Relaxed structures: P42/n Nb3Si(100) on R-3m PtCoO2(0001)

2 cells of Nb3Si(100) on 15 of PtCoO2(0001), with [001] along [52-70]; the film is strained by +0.7% and −3.5% in the plane and +1.5% along its normal. The learned potential PET-MAD placed the film on the substrate, for up to three pairs of terminations. DFT then relaxed up to 6 Å on each side of the interface, with the rest of the substrate held and the rest of the film rigid, and the same atoms of each slab alone.

The interface (30 Co, 72 Nb, 60 O, 30 Pt and 24 Si atoms), relaxed in r2SCAN+rVV10:
216
Lattice="-2.8154 9.7527 0 -9.8537 -2.4382 0 0 0 40.32" pbc="T T F"
O -8.444 -1.626 6.998
O -9.851 0.813 6.998
O -7.036 0.813 6.998
O -4.221 0.813 6.998
O -1.405 0.813 6.998
O -11.259 3.251 6.998
O -8.444 3.251 6.998
O -5.628 3.251 6.998
O -2.813 3.251 6.998
O -9.851 5.689 6.998
O -7.036 5.689 6.998
O -4.221 5.689 6.998
O -8.444 8.127 6.998
O -5.628 8.127 6.998
O -2.813 8.127 6.998
Co -9.852 -0.813 7.868
Co -7.037 -0.813 7.868
Co -4.221 -0.813 7.868
Co -8.444 1.625 7.868
Co -5.629 1.625 7.868
Co -2.814 1.625 7.868
Co -9.852 4.063 7.868
Co -7.037 4.063 7.868
Co -4.221 4.063 7.868
Co -1.406 4.063 7.868
Co -11.26 6.501 7.868
Co -8.444 6.501 7.868
Co -5.629 6.501 7.868
Co -2.814 6.501 7.868
Co -4.221 8.939 7.868
O -8.444 -0.002 8.865
O -5.629 -0.002 8.865
O -2.814 -0.002 8.865
O -9.852 2.436 8.865
O -7.037 2.436 8.865
O -4.221 2.436 8.865
O -1.406 2.436 8.865
O -11.26 4.874 8.865
O -8.444 4.874 8.865
O -5.629 4.874 8.865
O -2.814 4.874 8.865
O -12.667 7.312 8.865
O -9.852 7.312 8.865
O -7.037 7.312 8.865
O -4.221 7.312 8.865
Pt -8.447 -0.001 10.835
Pt -5.631 -0.001 10.835
Pt -2.816 -0.001 10.835
Pt -9.854 2.437 10.835
Pt -7.039 2.437 10.835
Pt -4.223 2.437 10.835
Pt -1.408 2.437 10.835
Pt -11.262 4.875 10.835
Pt -8.447 4.875 10.835
Pt -5.631 4.875 10.835
Pt -2.816 4.875 10.835
Pt -9.854 7.313 10.835
Pt -7.039 7.313 10.835
Pt -4.223 7.313 10.835
Pt -2.816 9.751 10.835
O -9.859 -2.416 12.837
O -8.421 -0.009 12.833
O -5.625 -0.032 12.841
O -2.823 -0.009 12.835
O -9.829 2.449 12.814
O -7.021 2.426 12.84
O -4.241 2.428 12.834
O -1.419 2.436 12.819
O -11.256 4.914 12.822
O -2.839 4.878 12.815
O -4.231 7.317 12.829
O -8.435 4.882 12.851
O -5.646 4.877 12.853
O -9.845 7.311 12.857
O -7.044 7.292 12.856
Co -11.261 3.267 13.731
Co -8.43 -1.634 13.82
Co -9.838 0.816 13.753
Co -7.016 0.796 13.812
Co -4.231 0.787 13.811
Co -1.431 0.819 13.798
Co -8.414 3.25 13.802
Co -5.621 3.254 13.835
Co -2.853 3.255 13.784
Co -9.852 5.702 13.83
Co -4.25 5.687 13.817
Co -5.649 8.112 13.816
Co -2.82 8.154 13.786
Co -7.03 5.682 13.871
Co -8.425 8.114 13.852
O -1.419 4.081 14.649
O -9.864 -0.789 14.705
O -9.855 4.041 14.706
O -2.807 6.53 14.694
O -7.011 -0.829 14.811
O -4.211 -0.819 14.783
O -8.419 1.609 14.759
O -5.617 1.612 14.766
O -2.856 1.624 14.777
O -7.012 4.046 14.821
O -4.226 4.064 14.774
O -11.284 6.512 14.786
O -5.621 6.503 14.798
O -4.25 8.945 14.772
O -8.455 6.484 14.855
Pt -10.188 -0.37 16.688
Pt -9.643 3.629 16.747
Pt -1.732 4.257 16.662
Pt -2.572 6.866 16.695
Pt -4.924 8.582 16.782
Pt -8.175 1.449 16.943
Pt -6.81 -0.888 17.028
Pt -5.529 1.497 16.95
Pt -2.936 1.459 16.983
Pt -8.725 6.271 17.062
Pt -7.051 3.94 17.202
Pt -11.571 7.03 17.362
Pt -4.337 3.718 17.723
Pt -5.34 6.176 17.849
Si -1.088 0.445 18.162
Si -2.648 5.382 18.425
Pt -7.294 8.194 18.534
Nb -10.45 4.898 18.638
Nb -8.779 -0.225 18.8
Nb -1.845 2.925 18.952
Nb -3.444 7.836 19.024
Nb -6.021 0.614 19.243
Nb -8.65 2.712 19.297
Nb -7.446 5.434 19.299
Nb -9.813 7.472 19.475
Si -4.41 2.509 19.867
Nb -3.043 0.303 20.037
Si -5.759 7.339 20.111
Nb -4.469 5.057 20.279
Nb -0.24 0.772 20.765
Si -10.021 0.948 20.8
Nb -11.484 3.236 20.784
Si -11.486 5.823 20.837
Nb -6.634 3.081 21.289
Nb -8.016 8.015 21.386
Nb -7.628 0.24 21.474
Nb -9.078 5.09 21.466
Nb -2.581 3.058 21.832
Nb -3.986 7.931 21.914
Nb -4.785 1.05 22.306
Nb -6.211 5.921 22.361
Si -2.06 0.641 22.538
Si -3.425 5.509 22.61
Nb -9.458 2.483 22.693
Nb -10.855 7.389 22.698
Nb -10.021 -0.129 23.427
Nb -11.405 4.757 23.431
Si -6.23 -0.683 23.511
Si -7.641 4.165 23.482
Nb -4.855 3.732 23.659
Nb -6.264 8.634 23.684
Nb -7.112 1.73 24.122
Nb -8.519 6.606 24.122
Nb -1.906 4.589 24.61
Nb -3.314 9.465 24.61
Nb -2.983 1.706 24.744
Nb -4.391 6.582 24.744
Si -9.35 1.433 25.343
Si -10.757 6.31 25.343
Nb -8.018 -0.879 25.496
Nb -9.426 3.997 25.496
Nb -5.159 -0.213 25.762
Nb -6.567 4.663 25.762
Si -5.29 2.408 25.9
Si -6.698 7.285 25.9
Nb -1.085 2.176 26.522
Nb -2.493 7.052 26.522
Nb -3.563 4.169 26.603
Nb -4.97 9.046 26.603
Nb -7.419 1.67 27.128
Nb -8.826 6.546 27.128
Nb -10.482 2.384 27.586
Nb -11.889 7.26 27.586
Si -6.768 -0.805 27.765
Nb -3.905 1.385 27.828
Si -8.176 4.071 27.765
Nb -5.313 6.261 27.828
Nb -5.722 3.428 28.576
Nb -7.13 8.305 28.576
Si -1.42 0.748 28.678
Si -2.828 5.624 28.678
Nb -9.004 -0.002 28.863
Nb -10.412 4.874 28.863
Nb -2.186 3.132 29.343
Nb -3.594 8.008 29.343
Nb -6.08 0.65 29.826
Nb -7.487 5.527 29.826
Nb -8.531 2.651 29.909
Nb -9.939 7.527 29.909
Si -4.343 2.419 30.514
Si -5.751 7.296 30.514
Nb -3.069 0.176 30.623
Nb -4.476 5.052 30.623
Nb -0.254 0.846 31.044
Nb -1.662 5.722 31.044
Si -10.174 1.009 31.126
Si -11.582 5.885 31.126
Nb -6.531 3.179 31.707
Nb -7.939 8.055 31.707
Nb -7.736 0.213 31.773
Nb -9.144 5.089 31.773
Nb -2.582 2.989 32.337
Nb -3.989 7.865 32.337
Nb -4.888 0.882 32.56
Nb -6.296 5.759 32.56
Nb -9.142 2.578 32.884
Nb -10.55 7.454 32.884
Si -2.111 0.519 33.061
Si -3.519 5.395 33.061
Nb -9.875 -0.29 33.38
Nb -11.283 4.586 33.38

The strained slab of P42/n Nb3Si(100) alone (72 Nb and 24 Si atoms), relaxed in r2SCAN+rVV10:
96
Lattice="-2.8154 9.7527 0 -9.8537 -2.4382 0 0 0 28.8" pbc="T T F"
Si -1.126 0.742 6.844
Si -2.532 5.619 6.844
Nb -8.803 -0.225 7.325
Nb -10.208 4.65 7.326
Nb -1.923 3.117 7.59
Nb -3.331 7.993 7.591
Nb -5.896 0.505 8.175
Nb -8.585 2.692 8.207
Nb -7.299 5.377 8.177
Nb -9.994 7.573 8.208
Si -4.248 2.505 8.612
Si -5.657 7.382 8.614
Nb -2.941 0.261 8.711
Nb -4.348 5.138 8.711
Nb -9.955 -1.714 9.282
Nb -11.362 3.162 9.282
Si -9.978 0.885 9.375
Si -11.385 5.762 9.374
Nb -6.557 3.094 9.846
Nb -7.967 7.97 9.846
Nb -7.576 0.213 10.066
Nb -8.982 5.09 10.064
Nb -2.418 3.058 10.486
Nb -3.824 7.934 10.486
Nb -4.664 1.054 10.924
Nb -6.071 5.931 10.926
Si -1.929 0.613 11.129
Si -3.337 5.49 11.129
Nb -9.384 2.457 11.277
Nb -10.791 7.334 11.278
Nb -9.889 -0.159 11.996
Nb -11.296 4.718 11.996
Si -6.12 -0.727 12.05
Si -7.528 4.149 12.05
Nb -4.742 3.719 12.224
Nb -6.15 8.595 12.223
Nb -7.009 1.701 12.688
Nb -8.417 6.578 12.688
Nb -1.804 4.56 13.176
Nb -3.211 9.437 13.176
Nb -2.881 1.678 13.311
Nb -4.288 6.554 13.311
Si -9.247 1.405 13.909
Si -10.655 6.281 13.909
Nb -7.916 -0.907 14.062
Nb -9.323 3.969 14.062
Nb -5.057 -0.242 14.328
Nb -6.464 4.635 14.328
Si -5.188 2.38 14.467
Si -6.595 7.256 14.467
Nb -0.983 2.147 15.088
Nb -2.39 7.024 15.088
Nb -3.46 4.141 15.169
Nb -4.868 9.017 15.169
Nb -7.316 1.641 15.694
Nb -8.724 6.518 15.694
Nb -10.379 2.355 16.152
Nb -11.787 7.232 16.152
Si -6.665 -0.833 16.332
Si -8.073 4.043 16.332
Nb -3.802 1.357 16.394
Nb -5.21 6.233 16.394
Nb -5.62 3.4 17.142
Nb -7.027 8.276 17.142
Si -1.317 0.72 17.244
Si -2.725 5.596 17.244
Nb -8.902 -0.031 17.43
Nb -10.309 4.846 17.43
Nb -2.084 3.104 17.909
Nb -3.491 7.98 17.909
Nb -5.977 0.622 18.392
Nb -7.385 5.499 18.392
Nb -8.429 2.622 18.476
Nb -9.836 7.499 18.476
Si -4.24 2.391 19.08
Si -5.648 7.267 19.08
Nb -2.966 0.148 19.189
Nb -4.374 5.024 19.189
Nb -10.005 -1.621 19.61
Nb -11.413 3.256 19.61
Si -10.072 0.981 19.692
Si -11.479 5.857 19.692
Nb -7.633 0.184 20.339
Nb -6.428 3.151 20.273
Nb -9.041 5.061 20.339
Nb -7.836 8.027 20.273
Nb -2.479 2.961 20.903
Nb -3.887 7.837 20.903
Nb -4.785 0.854 21.126
Nb -6.193 5.73 21.126
Nb -9.04 2.55 21.451
Nb -10.447 7.426 21.451
Si -2.008 0.49 21.627
Si -3.416 5.367 21.627
Nb -9.772 -0.319 21.947
Nb -11.18 4.558 21.947

The interface (30 Co, 72 Nb, 60 O, 30 Pt and 24 Si atoms), relaxed in r2SCAN+rVV10:
216
Lattice="-2.8154 9.7527 0 -9.8537 -2.4382 0 0 0 40.32" pbc="T T F"
O -8.444 -1.626 7.089
O -9.851 0.813 7.089
O -7.036 0.813 7.089
O -4.221 0.813 7.089
O -1.405 0.813 7.089
O -11.259 3.251 7.089
O -8.444 3.251 7.089
O -5.628 3.251 7.089
O -2.813 3.251 7.089
O -9.851 5.689 7.089
O -7.036 5.689 7.089
O -4.221 5.689 7.089
O -8.444 8.127 7.089
O -5.628 8.127 7.089
O -2.813 8.127 7.089
Co -9.852 -0.813 7.959
Co -7.037 -0.813 7.959
Co -4.221 -0.813 7.959
Co -8.444 1.625 7.959
Co -5.629 1.625 7.959
Co -2.814 1.625 7.959
Co -9.852 4.063 7.959
Co -7.037 4.063 7.959
Co -4.221 4.063 7.959
Co -1.406 4.063 7.959
Co -11.26 6.501 7.959
Co -8.444 6.501 7.959
Co -5.629 6.501 7.959
Co -2.814 6.501 7.959
Co -4.221 8.939 7.959
O -8.444 -0.002 8.956
O -5.629 -0.002 8.956
O -2.814 -0.002 8.956
O -9.852 2.436 8.956
O -7.037 2.436 8.956
O -4.221 2.436 8.956
O -1.406 2.436 8.956
O -11.26 4.874 8.956
O -8.444 4.874 8.956
O -5.629 4.874 8.956
O -2.814 4.874 8.956
O -12.667 7.312 8.956
O -9.852 7.312 8.956
O -7.037 7.312 8.956
O -4.221 7.312 8.956
Pt -8.447 -0.001 10.926
Pt -5.631 -0.001 10.926
Pt -2.816 -0.001 10.926
Pt -9.854 2.437 10.926
Pt -7.039 2.437 10.926
Pt -4.223 2.437 10.926
Pt -1.408 2.437 10.926
Pt -11.262 4.875 10.926
Pt -8.447 4.875 10.926
Pt -5.631 4.875 10.926
Pt -2.816 4.875 10.926
Pt -9.854 7.313 10.926
Pt -7.039 7.313 10.926
Pt -4.223 7.313 10.926
Pt -2.816 9.751 10.926
O -8.45 0.002 12.932
O -5.636 -0.003 12.94
O -2.814 0.003 12.941
O -0.015 0.016 12.935
O -9.872 2.436 12.908
O -7.027 2.416 12.923
O -4.232 2.429 12.932
O -1.429 2.428 12.931
O -11.275 4.884 12.912
O -8.423 4.894 12.909
O -5.618 4.871 12.934
O -2.832 4.872 12.93
O -9.852 7.339 12.927
O -7.02 7.324 12.932
O -4.229 7.315 12.938
Co -8.442 3.253 13.842
Co -9.848 5.702 13.85
Co -8.451 -1.615 13.902
Co -9.878 0.814 13.877
Co -7.043 0.8 13.911
Co -4.22 0.81 13.909
Co -1.425 0.818 13.93
Co -2.846 3.249 13.911
Co -11.284 3.251 13.878
Co -5.618 3.252 13.909
Co -7.01 5.696 13.893
Co -4.225 5.681 13.924
Co -8.435 8.132 13.908
Co -5.616 8.13 13.927
Co -2.833 8.133 13.899
O -8.485 1.647 14.807
O -9.844 4.074 14.752
O -7.04 4.055 14.839
O -11.269 6.498 14.802
O -8.411 6.505 14.838
O -9.867 -0.786 14.862
O -7.034 -0.846 14.911
O -4.203 -0.814 14.869
O -5.641 1.613 14.871
O -2.839 1.637 14.884
O -4.236 4.056 14.874
O -1.44 4.058 14.859
O -5.606 6.517 14.894
O -2.811 6.517 14.856
O -4.224 8.952 14.931
Pt -9.734 4.398 16.794
Pt -8.811 1.972 16.854
Pt -11.365 6.442 16.886
Pt -7.945 6.483 16.916
Pt -4.197 -0.79 17.025
Pt -9.807 -0.518 16.987
Pt -5.905 1.49 16.959
Pt -1.7 3.943 17.014
Pt -6.983 3.996 16.97
Pt -2.628 6.45 17.045
Pt -7.009 -1.145 17.162
Pt -3.043 1.583 17.152
Pt -5.262 6.542 17.191
Pt -4.162 9.136 17.24
Pt -4.331 3.965 17.724
Nb -7.866 0.763 18.73
Nb -10.613 3.154 18.779
Nb -9.585 6.011 18.794
Nb -9.185 -1.928 18.912
Si -6.247 2.838 18.951
Si -7.635 7.77 18.978
Nb -6.492 5.437 19.235
Nb -4.912 0.556 19.263
Si -2.335 3.667 19.421
Nb -2.219 1.084 19.482
Nb -3.709 6.024 19.46
Si -3.815 8.516 19.613
Nb -7.045 -1.403 20.413
Nb -8.54 3.403 20.356
Nb -9.791 0.557 20.561
Nb -11.253 5.417 20.642
Nb -4.515 3.436 20.777
Nb -5.963 8.306 20.925
Nb -6.74 1.412 21.412
Nb -8.199 6.256 21.414
Si -5.361 5.848 21.519
Si -3.904 1.026 21.559
Nb -1.74 5.229 21.578
Nb -0.332 0.362 21.665
Nb -2.135 2.69 22.398
Nb -3.593 7.521 22.448
Si -8.257 -0.391 22.483
Si -9.662 4.454 22.488
Nb -6.822 4.085 22.631
Nb -5.373 -0.742 22.685
Nb -9.134 2.02 23.116
Nb -10.524 6.909 23.13
Nb -2.517 0.061 23.61
Nb -3.934 4.917 23.571
Nb -4.979 2.062 23.726
Nb -6.403 6.899 23.728
Si -1.512 4.223 24.336
Si -2.92 9.099 24.336
Nb -10.034 -0.528 24.489
Nb -11.442 4.348 24.489
Nb -7.175 0.138 24.755
Nb -8.583 5.014 24.755
Si -7.306 2.759 24.894
Si -8.714 7.636 24.894
Nb -3.101 2.527 25.515
Nb -4.509 7.403 25.515
Nb -4.171 -0.356 25.596
Nb -5.579 4.52 25.596
Nb -9.435 2.021 26.121
Nb -10.842 6.897 26.121
Nb -1.236 0.297 26.579
Nb -2.644 5.173 26.579
Si -8.784 -0.454 26.759
Nb -5.921 1.736 26.821
Si -10.192 4.422 26.759
Nb -7.329 6.613 26.821
Nb -6.324 -1.093 27.6
Nb -7.731 3.784 27.6
Si -3.46 1.102 27.663
Si -4.867 5.978 27.663
Nb -1.156 2.784 27.844
Nb -2.563 7.661 27.844
Nb -4.256 3.482 28.323
Nb -5.664 8.358 28.323
Nb -8.044 1.053 28.81
Nb -9.451 5.929 28.81
Nb -9.177 -1.875 28.9
Nb -10.585 3.001 28.9
Nb -5.068 0.607 29.712
Si -6.383 2.879 29.653
Nb -6.476 5.484 29.712
Si -7.791 7.756 29.653
Nb -2.241 1.129 29.959
Si -2.306 3.699 30.019
Nb -3.649 6.005 29.959
Si -3.714 8.576 30.019
Nb -7.369 -1.379 30.64
Nb -8.776 3.498 30.64
Nb -9.723 0.61 30.723
Nb -11.131 5.487 30.723
Nb -4.447 3.401 31.365
Nb -5.855 8.277 31.365
Nb -6.861 1.399 31.738
Nb -8.269 6.275 31.738
Nb -0.275 0.366 31.913
Nb -1.683 5.242 31.913
Si -3.891 0.947 32.128
Si -5.299 5.824 32.128
Nb -1.76 2.66 32.494
Nb -3.167 7.536 32.494
Nb -5.702 -0.953 32.553
Nb -7.109 3.923 32.553
Si -8.395 -0.368 32.968
Si -9.803 4.508 32.968
Nb -9.273 2.03 33.273
Nb -10.681 6.906 33.273

The strained slab of P42/n Nb3Si(100) alone (72 Nb and 24 Si atoms), relaxed in r2SCAN+rVV10:
96
Lattice="-2.8154 9.7527 0 -9.8537 -2.4382 0 0 0 28" pbc="T T F"
Nb -7.715 0.887 6.745
Nb -9.119 5.768 6.74
Nb -9.129 -1.911 6.807
Nb -10.537 2.973 6.81
Si -6.313 3.02 7.067
Si -7.718 7.898 7.069
Nb -5.108 0.741 7.301
Nb -6.517 5.616 7.302
Si -2.277 3.633 7.646
Si -3.684 8.508 7.649
Nb -2.13 1.077 7.804
Nb -3.542 5.953 7.807
Nb -7.228 -1.425 8.317
Nb -8.635 3.453 8.318
Nb -9.665 0.615 8.413
Nb -11.072 5.489 8.412
Nb -4.504 3.485 8.879
Nb -5.91 8.362 8.881
Nb -6.757 1.432 9.398
Nb -8.166 6.309 9.398
Nb -0.238 0.407 9.631
Si -3.983 1.045 9.561
Nb -1.646 5.283 9.63
Si -5.393 5.921 9.562
Nb -2.127 2.695 10.409
Nb -3.534 7.57 10.409
Si -8.263 -0.338 10.476
Si -9.671 4.538 10.476
Nb -5.407 -0.746 10.63
Nb -6.816 4.13 10.628
Nb -9.109 2.081 11.095
Nb -10.517 6.957 11.095
Nb -2.496 0.086 11.552
Nb -3.904 4.961 11.552
Nb -4.975 2.085 11.731
Nb -6.383 6.962 11.732
Si -1.495 4.246 12.325
Si -2.902 9.123 12.325
Nb -10.017 -0.504 12.479
Nb -11.425 4.372 12.479
Nb -7.158 0.162 12.744
Nb -8.566 5.038 12.744
Si -7.289 2.783 12.883
Si -8.697 7.66 12.883
Nb -3.084 2.551 13.504
Nb -4.492 7.427 13.504
Nb -4.154 -0.332 13.585
Nb -5.561 4.544 13.585
Nb -9.418 2.045 14.11
Nb -10.825 6.921 14.11
Nb -1.219 0.32 14.568
Nb -2.627 5.197 14.568
Si -8.767 -0.43 14.748
Si -10.175 4.446 14.748
Nb -5.904 1.76 14.81
Nb -7.312 6.636 14.81
Nb -6.306 -1.069 15.589
Nb -7.714 3.807 15.589
Si -3.442 1.126 15.652
Si -4.85 6.002 15.652
Nb -1.138 2.808 15.833
Nb -2.546 7.684 15.833
Nb -4.239 3.506 16.312
Nb -5.646 8.382 16.312
Nb -8.026 1.077 16.799
Nb -9.434 5.953 16.799
Nb -9.16 -1.851 16.89
Nb -10.568 3.025 16.89
Si -6.366 2.903 17.642
Si -7.774 7.779 17.642
Nb -5.051 0.631 17.701
Nb -6.458 5.507 17.701
Nb -2.224 1.152 17.948
Nb -3.632 6.029 17.948
Si -2.289 3.723 18.008
Si -3.696 8.6 18.008
Nb -7.351 -1.355 18.629
Nb -8.759 3.521 18.629
Nb -9.706 0.634 18.712
Nb -11.114 5.51 18.712
Nb -4.43 3.425 19.354
Nb -5.838 8.301 19.354
Nb -6.844 1.423 19.727
Nb -8.251 6.299 19.727
Nb -0.258 0.39 19.902
Nb -1.666 5.266 19.902
Si -3.874 0.971 20.117
Si -5.282 5.847 20.117
Nb -5.684 -0.929 20.542
Nb -1.742 2.684 20.483
Nb -7.092 3.947 20.542
Nb -3.15 7.56 20.483
Si -8.377 -0.344 20.957
Si -9.785 4.532 20.957
Nb -9.256 2.053 21.262
Nb -10.664 6.93 21.262

The interface (30 Co, 72 Nb, 60 O, 30 Pt and 24 Si atoms), relaxed in r2SCAN+rVV10:
216
Lattice="-2.8154 9.7527 0 -9.8537 -2.4382 0 0 0 40.32" pbc="T T F"
O -8.444 -1.626 7.232
O -9.851 0.813 7.232
O -7.036 0.813 7.232
O -4.221 0.813 7.232
O -1.405 0.813 7.232
O -11.259 3.251 7.232
O -8.444 3.251 7.232
O -5.628 3.251 7.232
O -2.813 3.251 7.232
O -9.851 5.689 7.232
O -7.036 5.689 7.232
O -4.221 5.689 7.232
O -8.444 8.127 7.232
O -5.628 8.127 7.232
O -2.813 8.127 7.232
Co -9.852 -0.813 8.102
Co -7.037 -0.813 8.102
Co -4.221 -0.813 8.102
Co -8.444 1.625 8.102
Co -5.629 1.625 8.102
Co -2.814 1.625 8.102
Co -9.852 4.063 8.102
Co -7.037 4.063 8.102
Co -4.221 4.063 8.102
Co -1.406 4.063 8.102
Co -11.26 6.501 8.102
Co -8.444 6.501 8.102
Co -5.629 6.501 8.102
Co -2.814 6.501 8.102
Co -4.221 8.939 8.102
O -8.444 -0.002 9.098
O -5.629 -0.002 9.098
O -2.814 -0.002 9.098
O -9.852 2.436 9.098
O -7.037 2.436 9.098
O -4.221 2.436 9.098
O -1.406 2.436 9.098
O -11.26 4.874 9.098
O -8.444 4.874 9.098
O -5.629 4.874 9.098
O -2.814 4.874 9.098
O -12.667 7.312 9.098
O -9.852 7.312 9.098
O -7.037 7.312 9.098
O -4.221 7.312 9.098
Pt -8.447 -0.001 11.069
Pt -5.631 -0.001 11.069
Pt -2.816 -0.001 11.069
Pt -9.854 2.437 11.069
Pt -7.039 2.437 11.069
Pt -4.223 2.437 11.069
Pt -1.408 2.437 11.069
Pt -11.262 4.875 11.069
Pt -8.447 4.875 11.069
Pt -5.631 4.875 11.069
Pt -2.816 4.875 11.069
Pt -9.854 7.313 11.069
Pt -7.039 7.313 11.069
Pt -4.223 7.313 11.069
Pt -2.816 9.751 11.069
O -2.826 -0.001 13.047
O -9.832 -2.424 13.061
O -8.446 0.007 13.09
O -5.671 -0.007 13.079
O -9.837 2.435 13.082
O -7.063 2.426 13.093
O -4.256 2.449 13.055
O -1.395 2.454 13.057
O -11.231 4.886 13.063
O -8.448 4.873 13.092
O -5.665 4.876 13.072
O -2.816 4.891 13.052
O -9.853 7.314 13.089
O -7.062 7.311 13.078
O -4.225 7.322 13.053
Co -4.255 0.813 14.003
Co -1.399 0.816 13.994
Co -5.666 3.245 14.046
Co -11.247 3.252 14.023
Co -2.818 3.268 13.994
Co -4.24 5.696 14.003
Co -5.644 8.128 14.015
Co -2.795 8.138 13.999
Co -8.43 -1.614 14.064
Co -9.853 0.823 14.062
Co -7.055 0.803 14.097
Co -8.451 3.25 14.08
Co -9.845 5.695 14.074
Co -7.059 5.693 14.073
Co -8.47 8.13 14.074
O -2.829 1.628 14.878
O -4.248 4.07 14.939
O -2.807 6.509 14.906
O -4.206 8.932 14.946
O -9.864 -0.815 14.992
O -4.224 -0.801 14.959
O -5.641 1.61 15.043
O -9.86 4.07 15.032
O -1.418 4.075 15.001
O -11.249 6.508 15.011
O -5.64 6.514 15.004
O -7.049 -0.812 15.065
O -8.461 1.627 15.081
O -7.059 4.076 15.052
O -8.449 6.521 15.082
Pt -2.888 1.872 16.887
Pt -4.488 3.969 17.002
Pt -2.622 6.536 16.963
Pt -4.116 8.794 17.033
Pt -10.009 -0.993 17.107
Pt -4.037 -0.635 17.058
Pt -5.57 6.52 17.141
Pt -9.793 4.057 17.248
Pt -11.193 6.529 17.225
Pt -8.476 1.65 17.313
Pt -5.721 1.552 17.348
Pt -1.389 4.099 17.292
Pt -7.196 4.209 17.286
Pt -8.441 6.655 17.357
Pt -7.114 -0.788 17.655
Nb -2.402 0.51 18.892
Nb -3.704 5.421 18.872
Si -3.162 2.932 18.958
Si -4.641 7.779 19.122
Nb -9.663 0.13 19.277
Nb -11.308 4.734 19.264
Si -7.337 1.371 19.372
Nb -5.85 3.465 19.367
Nb -7.494 8.351 19.366
Nb -12.42 7.2 19.549
Nb -6.551 5.953 19.627
Si -9.346 6.484 19.567
Nb -8.651 3.86 19.872
Nb -1.493 4.572 20.046
Nb -4.701 1.164 20.199
Nb -7.159 -0.856 20.535
Nb -1.878 2.008 21.211
Nb -4.189 3.913 21.34
Nb -3.296 6.858 21.258
Nb -5.66 8.779 21.327
Si -9.334 -1.138 21.738
Si -10.621 3.785 21.777
Nb -9.331 1.453 21.92
Si -6.665 4.537 21.933
Nb -10.791 6.335 21.919
Nb -7.997 6.813 22.047
Nb -6.576 1.943 22.058
Si -5.248 -0.339 22.25
Nb -2.371 4.47 23.017
Nb -3.793 9.335 23.001
Nb -3.599 1.498 23.106
Nb -5.005 6.349 23.094
Nb -7.406 -0.952 23.528
Nb -8.697 3.961 23.461
Nb -10.446 -0.239 24.019
Nb -11.854 4.638 24.019
Si -8.14 1.449 24.199
Si -9.548 6.325 24.199
Nb -5.277 3.639 24.261
Nb -6.685 8.515 24.261
Nb -5.68 0.81 25.04
Nb -7.087 5.686 25.04
Si -2.816 3.005 25.103
Si -4.223 7.881 25.103
Nb -10.366 2.249 25.285
Nb -11.773 7.125 25.285
Nb -2.167 0.526 25.741
Nb -3.575 5.402 25.741
Nb -8.501 0.024 26.349
Nb -7.431 2.905 26.264
Nb -9.909 4.9 26.349
Nb -8.838 7.781 26.264
Si -4.298 -0.206 26.969
Si -5.706 4.67 26.969
Nb -4.427 2.418 27.105
Nb -5.835 7.294 27.105
Nb -1.572 3.074 27.378
Nb -2.98 7.95 27.378
Si -0.236 0.764 27.527
Si -1.643 5.64 27.527
Nb -6.6 0.5 28.126
Nb -8.007 5.376 28.126
Nb -9.086 2.498 28.282
Nb -10.494 7.375 28.282
Nb -2.466 0.466 28.728
Nb -3.874 5.342 28.728
Nb -6.156 3.329 29.215
Nb -7.563 8.206 29.215
Si -3.311 2.891 29.344
Si -4.719 7.768 29.344
Nb -9.474 -0.118 29.451
Nb -10.881 4.759 29.451
Nb -1.489 4.602 30.203
Nb -2.897 9.478 30.203
Si -7.605 1.552 30.279
Si -9.012 6.429 30.279
Nb -4.819 1.119 30.429
Nb -6.227 5.995 30.429
Nb -7.106 -0.897 30.968
Nb -8.514 3.979 30.968
Nb -1.901 1.957 31.372
Nb -3.309 6.833 31.372
Nb -4.343 3.947 31.494
Nb -5.751 8.823 31.494
Nb -9.43 1.498 32.077
Nb -10.837 6.374 32.077
Si -9.321 -1.077 32.222
Si -10.729 3.799 32.222
Nb -6.42 1.871 32.515
Nb -7.827 6.748 32.515
Si -5.28 -0.425 32.726
Si -6.688 4.451 32.726
Nb -2.467 4.41 33.025
Nb -3.875 9.286 33.025
Nb -3.654 1.511 33.118
Nb -5.062 6.387 33.118
